Relaxed surfaces of MoTe15O48 (R-3)

Miller indices refer to the conventional cell with roughly a = 9.9 Å, c = 26.0 Å. A slab's termination, or an adsorbate's site, needn't be the most stable one. Unless it was free, the lattice is the bulk crystal's, which may come from another functional.

A (11-20) slab (3 Mo, 144 O and 45 Te atoms), relaxed in r2SCAN with the first 80 atoms held:
192
Lattice="10.43 0 0 1.0182 14.3496 0 0 0 28.856" pbc="T T F"
O 1.247 4.081 11.627
O 6.453 4.07 11.624
O 4.737 6.696 11.629
O 9.958 6.685 11.627
O 1.755 11.243 11.627
O 6.968 11.246 11.628
O 5.256 13.871 11.619
O 10.425 13.933 11.658
O 2.597 13.918 12.244
O 3.848 4.068 12.294
O 9.062 4.075 12.294
O 2.13 6.688 12.301
O 7.347 6.69 12.297
O 4.359 11.249 12.293
O 9.581 11.253 12.287
O 7.861 13.877 12.297
O 5.339 1.794 12.532
O 0.638 8.963 12.524
O 5.854 8.969 12.529
O 10.547 1.798 12.612
Mo 0 0 13.198
Te 5.215 0 13.198
Te 5.47 3.588 13.198
Te 10.684 3.599 13.196
Te 0.509 7.175 13.198
Te 5.724 7.175 13.198
Te 0.764 10.75 13.2
Te 5.978 10.762 13.198
O 0.902 12.551 13.784
O 5.594 5.381 13.867
O 10.81 5.386 13.872
O 6.109 12.556 13.864
O 3.588 0.473 14.098
O 1.867 3.097 14.109
O 7.089 3.101 14.103
O 4.101 7.66 14.099
O 9.318 7.662 14.094
O 2.386 10.275 14.102
O 7.6 10.282 14.102
O 8.851 0.432 14.152
O 1.023 0.417 14.737
O 6.192 0.479 14.776
O 4.48 3.103 14.768
O 9.693 3.107 14.769
O 1.49 7.665 14.769
O 6.711 7.654 14.766
O 4.995 10.28 14.772
O 10.202 10.268 14.768
O 2.978 5.379 15.003
O 8.206 5.38 15.003
O 3.498 12.554 15.012
O 8.726 12.557 15.009
Te 2.614 0.001 15.685
Te 7.814 0.002 15.683
Te 2.862 3.587 15.675
Te 8.077 3.587 15.675
Te 3.11 7.174 15.665
Te 8.341 7.172 15.667
Te 3.371 10.762 15.675
Te 8.586 10.762 15.675
O 2.746 1.796 16.347
O 7.948 1.795 16.346
O 3.245 8.971 16.337
O 8.446 8.968 16.34
O 1.244 4.072 16.582
O 6.461 4.068 16.581
O 9.962 6.696 16.573
O 4.701 6.758 16.612
O 1.747 11.245 16.578
O 6.971 11.256 16.581
O 5.252 13.86 16.581
O 10.461 13.87 16.583
O 3.857 4.078 17.241
O 9.065 4.074 17.247
O 7.303 6.743 17.198
O 4.356 11.25 17.248
O 9.572 11.242 17.248
O 2.136 6.702 17.251
O 2.641 13.864 17.251
O 7.854 13.863 17.255
O 4.857 4.143 6.707
O 5.79 6.677 6.744
O 1.821 13.706 6.815
O 9.776 4.249 6.892
O 1.392 6.508 6.874
O 5.032 11.429 6.927
O 10.329 11.393 6.854
O 7.083 13.639 6.863
O 0.134 1.801 7.664
O 5.35 1.757 7.665
O 0.675 8.959 7.67
O 5.924 9.001 7.732
Te 5.451 3.6 8.286
Te 10.616 3.626 8.325
Te 0.598 7.133 8.332
Mo 5.626 7.197 8.31
Te 5.923 10.825 8.335
Te 11.138 10.792 8.312
Te 1.071 14.312 8.302
Te 6.297 14.293 8.312
O 3.54 0.404 9.042
O 8.748 0.411 9.044
O 1.936 3.175 9.05
O 5.644 5.403 9.013
O 3.913 7.548 9.023
O 9.29 7.567 9.039
O 7.165 3.159 9.053
O 2.441 10.338 9.065
O 7.661 10.357 9.062
O 0.9 12.555 9.149
O 0.408 5.369 9.17
O 6.118 12.56 9.198
O 6.827 7.62 9.739
O 1.031 0.526 9.832
O 6.238 0.536 9.845
O 4.447 3.073 9.816
O 10.173 10.224 9.847
O 9.67 3.037 9.865
O 1.48 7.698 9.915
O 4.951 10.211 9.854
O 3.019 5.387 10.064
O 8.219 5.358 10.062
O 3.506 12.549 10.055
O 8.716 12.55 10.059
Te 2.849 3.598 10.715
Te 8.066 3.584 10.728
Te 3.111 7.18 10.736
Te 8.35 7.16 10.706
Te 3.356 10.766 10.725
Te 8.575 10.762 10.724
Te 3.652 14.339 10.708
Te 8.85 14.339 10.711
O 2.736 1.795 11.36
O 7.946 1.79 11.375
O 3.247 8.97 11.391
O 8.461 8.963 11.37
O 0.129 1.792 17.494
O 5.344 1.786 17.491
O 11.063 8.967 17.498
O 5.844 8.971 17.593
Te 0.523 7.168 18.148
Te 5.454 3.576 18.155
Te 10.668 3.59 18.151
Mo 5.739 7.166 18.164
Te 5.963 10.779 18.151
Te 11.178 10.767 18.15
Te 1.034 14.343 18.152
Te 6.249 14.343 18.159
O 5.616 5.374 18.732
O 0.392 5.378 18.812
O 6.104 12.56 18.823
O 11.32 12.554 18.814
O 3.633 0.535 19.026
O 8.848 0.53 19.028
O 7.051 3.041 19.031
O 1.842 3.054 19.017
O 9.343 7.69 19.009
O 2.346 10.225 19.022
O 7.554 10.229 19.036
O 4.172 7.629 19.087
O 3.02 5.38 19.74
O 8.209 5.365 19.727
O 3.495 12.56 19.708
O 8.711 12.551 19.719
O 0.931 0.415 19.818
O 6.149 0.413 19.822
O 4.531 3.161 19.816
O 9.757 3.163 19.816
O 6.697 7.511 19.801
O 1.415 7.584 19.829
O 10.264 10.344 19.815
O 5.039 10.354 19.818
Te 2.795 3.617 20.562
Te 8.021 3.615 20.566
Te 3.137 7.142 20.594
Te 8.411 7.129 20.572
Te 3.306 10.807 20.559
Te 8.531 10.794 20.566
Te 3.684 14.308 20.562
Te 8.905 14.304 20.565
O 2.732 1.787 21.211
O 7.955 1.785 21.213
O 3.242 8.979 21.209
O 8.478 8.963 21.206
O 1.963 4.222 22.006
O 7.232 4.227 22.031
O 9.222 6.517 22.023
O 2.499 11.426 22.01
O 7.745 11.404 22.033
O 4.485 13.69 22.017
O 9.702 13.691 22.024
O 3.842 6.541 22.105

A (2-1-13) slab (3 Mo, 144 O and 45 Te atoms), relaxed in r2SCAN with the first 68 atoms held:
192
Lattice="10.43 0 0 4.7059 16.503 0 0 0 27.5025" pbc="T T F"
Te 2.862 5.132 11.598
Te 8.077 5.132 11.598
Te 5.215 13.384 11.598
Te 10.43 13.384 11.598
O 4.478 4.531 12.437
O 9.701 4.529 12.425
O 5.339 7.543 12.425
O 10.547 7.613 12.387
O 6.836 12.788 12.426
O 12.053 12.783 12.426
O 7.684 15.79 12.43
O 12.912 15.79 12.429
O 3.857 1.868 12.629
O 9.065 1.875 12.629
O 6.192 10.136 12.634
Te 5.47 2.909 12.684
Te 10.684 2.902 12.675
O 1.876 3.924 12.714
O 7.092 3.928 12.72
O 11.453 10.128 12.707
Te 7.814 11.159 12.669
Te 13.044 11.162 12.67
O 4.234 12.182 12.721
O 9.443 12.179 12.711
O 1.244 1.277 12.921
O 6.461 1.278 12.925
O 2.722 6.512 12.924
O 7.951 6.508 12.923
O 3.588 9.528 12.934
O 8.851 9.594 12.948
O 5.086 14.768 12.915
O 10.3 14.766 12.922
Te 2.862 0.671 13.751
Te 8.077 0.671 13.751
Te 5.215 8.922 13.751
Mo 10.43 8.922 13.751
O 4.48 0.065 14.582
O 9.693 0.064 14.578
O 5.344 3.077 14.588
O 10.56 3.078 14.58
O 6.842 8.317 14.569
O 12.009 8.251 14.555
O 7.708 11.333 14.578
O 12.909 11.337 14.58
O 6.196 5.663 14.781
O 11.417 5.665 14.791
Te 2.616 6.686 14.834
Te 7.816 6.683 14.833
O 9.407 7.717 14.796
O 8.554 13.92 14.789
O 13.768 13.917 14.782
Te 4.96 14.936 14.818
Te 10.176 14.943 14.828
O 4.238 7.709 14.869
O 6.573 15.977 14.874
O 11.795 15.97 14.873
O 2.746 2.055 15.073
O 7.948 2.055 15.074
O 3.594 5.057 15.077
O 8.807 5.062 15.076
O 10.313 10.232 15.116
O 5.091 10.302 15.077
O 5.952 13.314 15.066
O 11.159 13.316 15.078
Te 5.215 4.461 15.905
Te 10.43 4.461 15.905
Te 7.568 12.713 15.905
Te 12.783 12.713 15.905
O 8.53 4.332 6.925
O 10.816 12.561 6.938
O 1.959 4.944 7.462
Te 10.606 5.607 7.455
Te 13.034 13.815 7.478
O 4.395 13.221 7.564
O 4.539 4.58 7.716
O 6.955 12.778 7.787
O 5.883 0.004 8.128
O 8.242 8.184 8.109
O 1.67 2.458 8.225
O 4.001 10.734 8.23
O 6.911 2.51 8.252
O 9.201 10.772 8.279
O 9.554 1.777 8.423
Te 3.184 3.642 8.375
O 3.647 7.891 8.381
O 11.892 10.021 8.424
Te 5.588 11.838 8.417
O 5.997 16.158 8.371
O 4.234 2.042 8.496
Te 8.522 3.382 8.478
O 5.006 7.655 8.521
Te 10.855 11.619 8.485
O 7.356 15.914 8.527
O 10.92 7.092 8.611
O 6.49 10.174 8.568
O 13.218 15.34 8.599
O 10.156 4.43 8.859
O 12.505 12.653 8.856
Mo 5.748 1.23 9.272
Te 8.123 9.464 9.351
Te 0.706 1.283 9.502
Te 3.059 9.535 9.498
O 7.388 0.71 10.233
O 2.932 3.78 10.239
O 8.098 3.714 10.284
O 9.793 9.016 10.293
O 5.282 12.017 10.271
O 10.462 11.954 10.299
O 4.702 0.121 10.457
O 10.023 0.088 10.521
O 3.89 6.284 10.48
O 9.084 6.329 10.471
Te 5.474 7.407 10.539
Te 10.713 7.378 10.518
O 12.371 8.35 10.533
O 6.241 14.525 10.468
O 11.432 14.575 10.472
Te 13.06 15.641 10.533
Te 7.815 15.653 10.544
O 2.207 0.88 10.56
O 6.489 5.747 10.646
O 7.094 8.371 10.603
O 4.553 9.126 10.565
O 8.841 13.994 10.649
O 10.755 2.702 10.738
O 11.697 5.737 10.748
O 7.931 10.907 10.737
O 13.115 10.953 10.74
O 14.046 13.995 10.742
O 5.58 2.618 10.837
O 6.187 1.125 16.634
O 10.07 15.113 16.738
O 4.844 15.228 16.677
O 1.579 3.846 16.789
O 6.785 3.885 16.805
O 2.538 6.886 16.763
O 7.703 6.934 16.763
O 3.954 12.096 16.765
O 11.098 8.715 16.949
O 8.56 9.464 16.889
O 9.15 12.1 16.87
O 1.089 1.156 17.02
Te 2.613 2.229 16.969
Te 7.739 2.206 16.957
O 4.216 3.29 17.029
O 3.27 9.491 16.969
Te 10.172 10.44 16.983
Te 4.934 10.452 16.962
O 6.561 11.511 17.023
O 11.753 11.562 17.029
O 9.368 3.299 17.08
O 8.826 0.651 17.229
O 10.348 5.832 17.226
O 5.171 5.893 17.201
O 5.855 8.819 17.182
O 7.596 14.164 17.198
O 3.627 0.66 17.34
O 12.683 14.049 17.267
Te 5.345 0.064 17.989
Te 12.591 8.303 18.011
Te 7.521 8.378 18.14
Mo 10.363 0.157 18.195
O 3.131 5.218 18.656
O 5.657 13.412 18.735
O 11.628 15.94 18.829
O 7.13 2.088 18.944
O 2.567 2.511 18.917
O 9.154 7.672 18.918
O 4.773 10.69 18.88
O 5.761 1.809 19.045
Te 4.794 6.225 19.016
O 10.653 10.191 19.001
Te 7.342 14.471 19.04
Te 10.048 6.005 19.082
O 3.757 7.826 19.085
O 12.011 9.948 19.131
Te 12.563 14.262 19.14
O 6.278 15.966 19.144
O 6.443 7.081 19.222
O 9 15.482 19.212
O 10.259 1.394 19.32
O 11.638 7.106 19.28
O 14.063 15.351 19.343
O 7.413 9.663 19.376
O 8.679 5.088 19.743
O 11.23 4.584 19.868
O 13.691 12.763 19.853
Te 2.603 4.049 20.029
Te 5.046 12.192 19.996
O 11.209 13.529 20.019
O 7.624 13.478 20.502
O 4.844 5.265 20.551

A (01-12) slab (2 Mo, 96 O and 30 Te atoms), relaxed in r2SCAN with the first 48 atoms held:
128
Lattice="9.9078 0 0 0 10.43 0 0 0 28.9433" pbc="T T F"
O 3.38 1.747 11.847
O 8.337 1.755 11.844
O 8.338 6.968 11.848
O 4.05 9.572 11.844
O 4.05 4.356 11.852
O 9.003 4.359 11.851
O 3.383 6.971 11.858
O 8.997 9.581 11.855
O 0.586 0.902 13.153
O 5.623 0.888 13.157
O 1.814 3.498 13.156
O 6.759 3.5 13.157
O 0.666 6.109 13.158
O 5.628 6.104 13.163
O 1.812 8.726 13.159
O 6.759 8.702 13.156
O 3.385 0.031 14.472
O 4.053 2.641 14.466
O 8.954 2.597 14.52
O 3.383 5.252 14.462
O 8.329 5.256 14.473
O 4.057 7.854 14.465
O 9.007 7.861 14.478
O 8.368 10.425 14.535
Te 7.423 3.635 14.949
Mo 0 1.018 14.952
Te 4.954 1.018 14.952
Te 2.487 3.633 14.952
Te 0 6.233 14.952
Te 4.954 6.233 14.952
Te 2.485 8.832 14.954
Te 7.421 8.834 14.951
O 1.54 2.041 15.368
O 6.522 2.005 15.431
O 0.9 4.606 15.425
O 5.851 4.612 15.438
O 1.578 7.211 15.431
O 6.525 7.214 15.441
O 5.855 9.825 15.437
O 0.954 9.869 15.383
O 4.285 1.149 16.746
O 9.322 1.135 16.75
O 8.096 3.74 16.744
O 3.149 3.764 16.747
O 4.28 6.362 16.74
O 9.242 6.357 16.745
O 3.149 8.966 16.746
O 8.093 8.969 16.747
O 6.156 5.116 6.289
O 3.566 5.069 7.148
O 3.166 9.895 7.067
O 9.181 2.07 7.213
O 8.806 7.383 7.156
O 1.344 6.483 7.449
Te 7.483 2.758 7.75
Mo 5.234 5.255 7.733
Te 9.605 5.7 7.707
Te 0.183 0.369 7.815
Te 4.728 0.463 7.776
Te 7.27 8.387 7.781
Te 2.418 3.229 7.856
Te 2.616 8.158 7.856
O 6.785 1.032 8.039
O 5.376 9.181 8.092
O 1.718 1.377 8.189
O 6.333 6.828 8.177
O 0.86 4.03 8.304
O 1.013 9.002 8.306
O 5.592 3.649 8.419
O 9.298 0.589 9.538
O 8.096 3.205 9.528
O 8.027 8.532 9.538
O 4.217 0.706 9.586
O 3.172 3.262 9.585
O 4.385 5.846 9.567
O 9.217 5.934 9.566
O 3.234 8.436 9.648
O 0.931 2.368 10.85
O 0.93 7.575 10.845
O 6.496 10.202 10.847
O 5.873 2.355 10.858
O 1.557 4.982 10.858
O 6.547 4.977 10.867
O 5.88 7.605 10.887
O 1.57 10.182 10.868
Te 4.942 5.982 11.323
Te 0.013 0.759 11.356
Te 4.943 0.76 11.375
Te 2.487 3.382 11.383
Te 7.429 3.37 11.353
Te 9.902 5.981 11.36
Te 2.487 8.572 11.383
Te 7.423 8.591 11.367
O 1.579 5.517 17.74
O 1.541 0.276 17.761
O 5.823 8.161 17.887
O 5.862 2.916 18.032
O 6.52 5.502 18.054
O 6.505 0.29 18.17
O 0.926 2.887 18.217
O 0.879 8.128 18.188
Te 0.032 1.22 18.548
Te 4.93 1.341 18.546
Te 7.445 3.893 18.532
Te 2.473 4.015 18.519
Te 0.064 6.429 18.512
Te 7.425 9.04 18.501
Te 2.447 9.201 18.509
Te 4.97 6.58 18.56
O 8.998 4.868 19.031
O 8.399 2.281 19.115
O 3.406 2.422 19.117
O 4.015 5.016 19.116
O 8.419 7.452 19.116
O 3.367 7.628 19.082
O 8.904 10.101 19.117
O 3.985 10.206 19.089
O 1.173 0.721 20.249
O 1.464 4.618 20.241
O 1.184 5.974 20.221
O 5.708 6.898 20.261
O 1.453 9.799 20.251
O 5.6 1.302 20.436
O 6.747 4.189 20.386
O 6.29 8.73 20.596
O 5.446 2.48 21.184
O 6.721 3.106 21.265
O 6.936 8.692 21.613

A (02-21) slab (3 Mo, 144 O and 45 Te atoms), relaxed in r2SCAN with the first 72 atoms held:
192
Lattice="9.9078 0 0 -4.9539 17.6757 0 0 0 26.8097" pbc="T T F"
O 4.285 0.847 11.043
O 1.805 9.683 11.042
O 6.768 9.681 11.042
O 9.322 0.836 11.052
O 0.911 2.963 11.529
O 5.858 2.976 11.535
O -1.571 11.815 11.524
O 3.376 11.822 11.532
Te 2.477 4.072 11.573
Te 7.431 4.072 11.573
O -0.904 5.168 11.612
O 4.043 5.181 11.617
Te 0 12.91 11.573
Te 4.954 12.91 11.573
O -3.376 13.997 11.614
O 1.571 14.005 11.623
O 0.669 7.296 12.103
O 5.54 7.307 12.094
O -1.805 16.136 12.104
O 3.139 16.139 12.104
O 1.571 0.588 12.595
O 6.528 0.594 12.59
Te -0.002 1.693 12.643
Te 4.954 1.688 12.631
O -0.901 9.43 12.588
Te -2.467 10.533 12.629
Te 2.469 10.534 12.626
O 3.384 2.789 12.673
O 8.337 2.796 12.68
O 4 9.412 12.654
O 0.897 11.626 12.676
O 5.854 11.615 12.666
O 1.805 4.905 13.164
O 6.765 4.928 13.156
O -0.674 13.754 13.155
O 4.288 13.751 13.162
O -4.049 15.881 13.646
O 0.904 15.884 13.644
O 4.049 0.406 13.734
O 9.004 0.404 13.736
O -1.569 7.047 13.653
O 3.414 7.04 13.724
Te 0 8.144 13.69
Mo 4.954 8.144 13.69
O 1.569 9.24 13.727
O 6.494 9.247 13.656
Te -2.477 16.982 13.69
Te 2.477 16.982 13.69
O 0.674 2.534 14.225
O 5.62 2.536 14.218
O -1.805 11.382 14.216
O 3.142 11.359 14.224
O -0.897 4.662 14.704
O 4.054 4.673 14.714
O 5.908 6.876 14.726
O -3.384 13.498 14.707
O 1.57 13.491 14.7
Te 0.002 14.594 14.737
Te 4.954 14.599 14.748
Te 2.467 5.754 14.751
Te 7.439 5.753 14.754
O 0.901 6.857 14.792
O -1.571 15.699 14.785
O 3.38 15.693 14.79
O 6.768 0.149 15.276
O 1.805 0.151 15.276
O -0.669 8.991 15.277
O 4.368 8.98 15.286
O 3.376 2.29 15.766
O 8.337 2.282 15.757
O 0.904 11.12 15.768
O 5.865 11.107 15.762
O 0.334 11.861 6.794
O 1.702 5.956 6.925
O 5.517 11.957 6.927
O 7.486 3.223 6.997
O 3.446 3.583 7.218
Te 0.239 4.989 7.184
O 4.23 14.735 7.197
O 7.535 6.789 7.265
Te 2.706 13.827 7.311
O -0.639 14.668 7.256
Te -2.165 13.74 7.362
Te 5.058 4.54 7.554
O -1.924 7.929 7.587
O 0.95 3.235 7.832
O 3.211 8.18 7.857
O -4.212 17.043 7.922
O 0.747 17.051 7.865
O 3.948 1.209 8.233
O 8.862 1.226 8.285
O 6.414 10.001 8.314
O 3.234 12.219 8.349
O 1.474 10.087 8.358
Te -0.033 11.251 8.436
Te 2.513 2.381 8.517
Te 4.891 11.265 8.46
O -1.697 12.207 8.518
Te 7.393 2.314 8.566
O 5.665 3.308 8.814
O -0.544 5.567 8.871
O 4.283 5.645 8.876
O 1.823 14.445 8.932
O -3.098 14.492 8.887
O -0.92 9.769 9.249
Mo 4.953 17.55 9.337
O 0.915 7.685 9.402
O 5.833 7.664 9.369
Te 2.497 8.815 9.39
O 3.404 16.501 9.424
O -1.583 16.569 9.423
Te 0.031 17.583 9.434
O 1.467 1.265 9.52
Te 7.344 8.817 9.463
O 4.05 10.018 9.594
O 6.543 1.091 9.689
O 3.192 3.347 9.954
O 8.166 3.316 9.959
O 0.683 12.07 9.985
O 5.659 12.133 9.952
O 1.571 5.312 10.442
O 6.5 5.345 10.461
Te 0.013 6.447 10.504
Te 4.914 6.455 10.522
O -1.603 7.499 10.487
O -0.914 14.169 10.468
O 4.042 14.179 10.478
Te -2.487 15.295 10.517
Te 2.451 15.29 10.519
O -4.022 16.405 10.531
O 3.377 7.555 10.608
O 0.881 16.36 10.645
Te 0.012 3.363 15.794
Te 4.958 3.356 15.81
O 6.522 4.48 15.849
Te -2.47 12.181 15.806
Te 2.477 12.213 15.768
O -0.941 13.291 15.836
O 1.543 4.481 15.871
O 4.012 13.345 15.881
O 3.055 6.498 16.413
O -4.275 15.349 16.401
O 0.587 15.322 16.363
O 8.058 6.535 16.473
O 6.506 8.738 16.47
O 4.068 17.501 16.465
O 1.506 8.523 16.581
Te 7.485 0.961 16.824
Te 0.078 9.776 16.847
O -0.942 17.486 16.762
Te 2.487 1.055 16.927
O 0.863 2.084 16.89
Te 4.91 9.803 16.876
O 5.945 2.106 16.966
O -1.463 11.004 16.971
O 3.446 11.054 16.966
O -0.743 4.008 17.434
O 1.726 12.909 17.446
O 4.466 4.177 17.49
O -3.286 12.873 17.506
Te 7.292 7.736 17.817
O -1.527 14.992 17.823
O 3.316 15.279 17.782
Te 4.89 16.451 17.779
O 5.728 6.611 17.892
O 3.882 8.642 17.949
O 1.536 17.411 17.938
Te 2.308 7.415 17.967
O -0.989 8.68 17.951
Mo -0.053 16.459 17.954
O -3.402 17.365 17.98
O 0.633 6.268 18.085
O 3.109 1.775 18.449
O 5.999 10.204 18.535
O 8.571 1.218 18.571
O 1.163 10.064 18.59
Te 2.38 14.03 18.793
Te -2.734 14.092 18.82
O 7.156 4.452 18.892
Te 5.329 5.083 18.927
Te -0.802 5.224 18.869
O 3.233 6.33 19.13
O 6.364 8.968 19.127
O 5.617 15.145 19.108
O 3.858 17.63 19.118
O 1.349 8.825 19.199
O 0.887 14.955 19.226
O -1.834 6.807 19.308
O -0.765 16.934 19.394
O 3.313 13.184 20.031
O -2.311 13.31 20.344
O -0.218 4.541 20.381
